Relaxed structures from a DFT study of a free-standing (011) film of 12 cation layers cut from non-polar orthorhombic (Pbcn) Hf0.5Zr0.5O2; indexed on a 4.9 × 5.7 × 5.2 Å cell, Hf and Zr in alternate planes, bare

They can include metastable forms, forms that only their symmetry keeps from distorting, and reference structures, such as a clean host or a free molecule. Many lattices were held, and may come from another functional. Learned potentials proposed many of the starting structures, and made any amorphous part.

A film (12 Hf, 48 O and 12 Zr atoms), relaxed in r2SCAN+rVV10:
72
Lattice="4.9491 0 0 0 7.7174 0 0 0 36.6" pbc="T T F"
O 0.586 7.426 7
O 3.649 2.779 7.543
O 1.336 4.368 7.813
Hf 4.692 1.222 8.042
Zr 0.038 5.811 7.989
O 3.48 7.375 8.424
O 1.374 1.608 9.109
Hf 2.492 3.419 9.086
O 3.799 4.899 9.545
O 0.956 6.428 9.729
Zr 2.445 0.06 10.072
O 3.783 1.799 10.082
O 1.176 3.707 10.837
Hf 4.94 5.415 11.295
O 3.622 6.975 11.541
Zr 0.058 2.212 11.739
O 1.403 0.701 11.795
O 3.85 3.965 12.228
O 1.36 5.789 12.782
O 3.845 1.399 13.336
Hf 2.519 7.579 13.327
O 1.109 2.773 13.59
Zr 2.464 4.266 13.711
O 3.597 6.07 14.18
O 1.128 0.148 14.772
Hf 4.929 1.959 15.115
O 3.585 3.474 15.299
O 1.357 4.86 15.511
Zr 4.942 6.349 15.682
O 3.783 0.487 16.013
O 1.313 2.257 16.636
Hf 2.455 4.045 17.066
O 3.785 5.583 17.232
Zr 2.443 0.741 17.536
O 1.071 6.957 17.463
O 3.561 2.573 17.986
O 1.096 4.356 18.555
Hf 4.915 6.144 19.018
O 3.575 7.68 19.113
O 1.341 1.336 19.342
Zr 4.928 2.84 19.482
O 3.795 4.672 19.908
O 1.294 6.444 20.534
Hf 2.47 0.535 20.872
O 3.8 2.061 21.059
O 1.078 3.447 21.271
Zr 2.458 4.925 21.44
O 3.585 6.779 21.778
O 1.131 0.861 22.364
Hf 4.934 2.624 22.836
O 3.609 4.146 22.982
O 1.394 5.517 23.24
Zr 0.046 7.029 23.221
O 3.837 1.143 23.75
O 1.361 2.96 24.309
Hf 2.53 4.681 24.813
O 3.848 6.224 24.78
O 1.119 7.662 25.032
Zr 2.464 1.486 25.242
O 3.633 3.217 25.709
O 1.303 5.106 26.428
Hf 4.935 6.781 26.479
O 3.506 0.496 26.831
O 1.357 2.017 27.052
Zr 4.944 3.467 27.502
O 3.843 5.317 27.452
O 1.048 7.267 28.099
Hf 2.552 1.06 28.503
Zr 2.239 5.688 28.589
O 3.735 2.593 28.778
O 1.103 4.181 29.044
O 3.069 7.214 29.6
